Relaxed structures: Pnnm CuSe2(010) on P63/mmc Co(0001)

3 cells of CuSe2(010) on 11 of Co(0001), with [10-1] along [5-4-10]; the film is strained by +4.5% and −1.2% in the plane and −1.8% along its normal. The learned potential PET-MAD placed the film on the substrate, for up to three pairs of terminations. DFT then relaxed up to 6 Å on each side of the interface, with the rest of the substrate held and the rest of the film rigid, and the same atoms of each slab alone.

The interface (66 Co, 12 Cu and 24 Se atoms), relaxed in r2SCAN+rVV10:
102
Lattice="-1.2331 6.4075 0 -8.6319 -2.1358 0 0 0 35.84" pbc="T T F"
Co -8.632 -0.712 6.603
Co -6.166 -0.712 6.603
Co -3.699 -0.712 6.603
Co -7.399 1.424 6.603
Co -4.933 1.424 6.603
Co -2.466 1.424 6.603
Co -8.632 3.56 6.603
Co -6.166 3.56 6.603
Co -3.699 3.56 6.603
Co -1.233 3.56 6.603
Co -2.466 5.696 6.603
Co -7.399 -1.424 8.604
Co -8.632 0.712 8.604
Co -6.166 0.712 8.604
Co -3.699 0.712 8.604
Co -1.233 0.712 8.604
Co -7.399 2.848 8.604
Co -4.933 2.848 8.604
Co -2.466 2.848 8.604
Co -6.166 4.984 8.604
Co -3.699 4.984 8.604
Co -1.233 4.984 8.604
Co -8.632 -0.712 10.605
Co -6.166 -0.712 10.605
Co -3.699 -0.712 10.605
Co -7.399 1.424 10.605
Co -4.933 1.424 10.605
Co -2.466 1.424 10.605
Co -8.632 3.56 10.605
Co -6.166 3.56 10.605
Co -3.699 3.56 10.605
Co -1.233 3.56 10.605
Co -2.466 5.696 10.605
Co -7.395 -1.43 12.572
Co -8.625 0.703 12.566
Co -6.165 0.708 12.567
Co -3.698 0.712 12.565
Co -1.232 0.71 12.57
Co -7.401 2.84 12.576
Co -4.932 2.844 12.569
Co -2.464 2.843 12.562
Co -6.167 4.979 12.56
Co -3.699 4.981 12.56
Co -1.227 4.979 12.562
Co -8.618 -0.716 14.644
Co -6.171 -0.697 14.621
Co -3.687 -0.719 14.595
Co -7.399 1.429 14.649
Co -4.937 1.424 14.61
Co -2.442 1.405 14.631
Co -3.687 3.548 14.62
Co -8.628 3.569 14.649
Co -6.153 3.553 14.626
Co -1.211 3.555 14.595
Co -2.454 5.681 14.616
Co -3.732 0.718 16.531
Co -2.423 2.857 16.533
Co -6.199 5.028 16.516
Co -3.72 4.976 16.538
Co -7.353 -1.441 16.634
Co -1.159 0.634 16.6
Co -8.627 0.692 16.584
Co -6.152 0.713 16.609
Co -4.907 2.849 16.578
Co -7.348 2.884 16.583
Co -1.242 4.938 16.559
Se -2.499 1.413 18.392
Se -4.92 4.316 18.457
Se -7.553 1.508 18.575
Se -9.672 4.046 18.57
Cu -1.422 3.637 18.809
Cu -7.274 4.385 18.965
Se -6.066 0.226 20.064
Cu -4.056 1.365 20.232
Se -3.344 3.639 20.369
Se -6.736 3.506 21.595
Se -9.112 0.688 21.708
Se -2.939 0.004 21.845
Cu -6.739 0.971 22.448
Cu -0.635 0.4 22.579
Cu -4.384 3.917 22.55
Se -6.859 -1.577 23.004
Se -1.846 4.154 23.102
Se -4.346 1.342 23.218
Se -1.284 0.983 24.83
Se -7.449 1.695 24.83
Se -4.983 4.543 24.83
Cu -3.671 0.664 25.564
Cu -1.205 3.512 25.564
Cu -7.371 4.224 25.564
Se -6.072 0.352 26.17
Se -3.606 3.2 26.17
Se -9.772 3.912 26.17
Se -3.056 0.094 28.07
Se -0.59 2.942 28.07
Se -6.755 3.654 28.07
Cu -0.577 0.319 28.404
Cu -6.743 1.031 28.404
Cu -4.277 3.879 28.404
Se -6.972 -1.35 29.308
Se -4.506 1.498 29.308
Se -2.04 4.346 29.308

The strained slab of Pnnm CuSe2(010) alone (12 Cu and 24 Se atoms), relaxed in r2SCAN+rVV10:
36
Lattice="-1.2331 6.4075 0 -8.6319 -2.1358 0 0 0 24" pbc="T T F"
Se -1.418 1.147 6.703
Se -7.584 1.859 6.703
Se -5.118 4.707 6.703
Cu -3.659 0.673 7.579
Cu -1.193 3.522 7.579
Cu -7.358 4.233 7.579
Se -6.124 0.429 7.916
Se -3.658 3.277 7.916
Se -1.191 6.125 7.916
Se -2.972 -0.016 9.832
Se -9.139 0.696 9.832
Se -6.672 3.544 9.832
Cu -0.579 0.296 10.456
Cu -6.746 1.009 10.455
Cu -4.278 3.855 10.456
Se -6.829 -1.526 11.156
Se -4.362 1.322 11.155
Se -1.897 4.17 11.155
Se -1.278 0.976 12.836
Se -7.443 1.688 12.836
Se -4.977 4.536 12.836
Cu -3.665 0.657 13.57
Cu -1.199 3.505 13.57
Cu -7.365 4.217 13.57
Se -6.066 0.346 14.176
Se -3.6 3.193 14.176
Se -9.765 3.905 14.176
Se -3.05 0.088 16.076
Se -0.583 2.935 16.076
Se -6.749 3.647 16.076
Cu -0.571 0.312 16.41
Cu -6.737 1.024 16.41
Cu -4.271 3.872 16.41
Se -6.966 -1.356 17.314
Se -4.5 1.491 17.314
Se -2.034 4.339 17.314
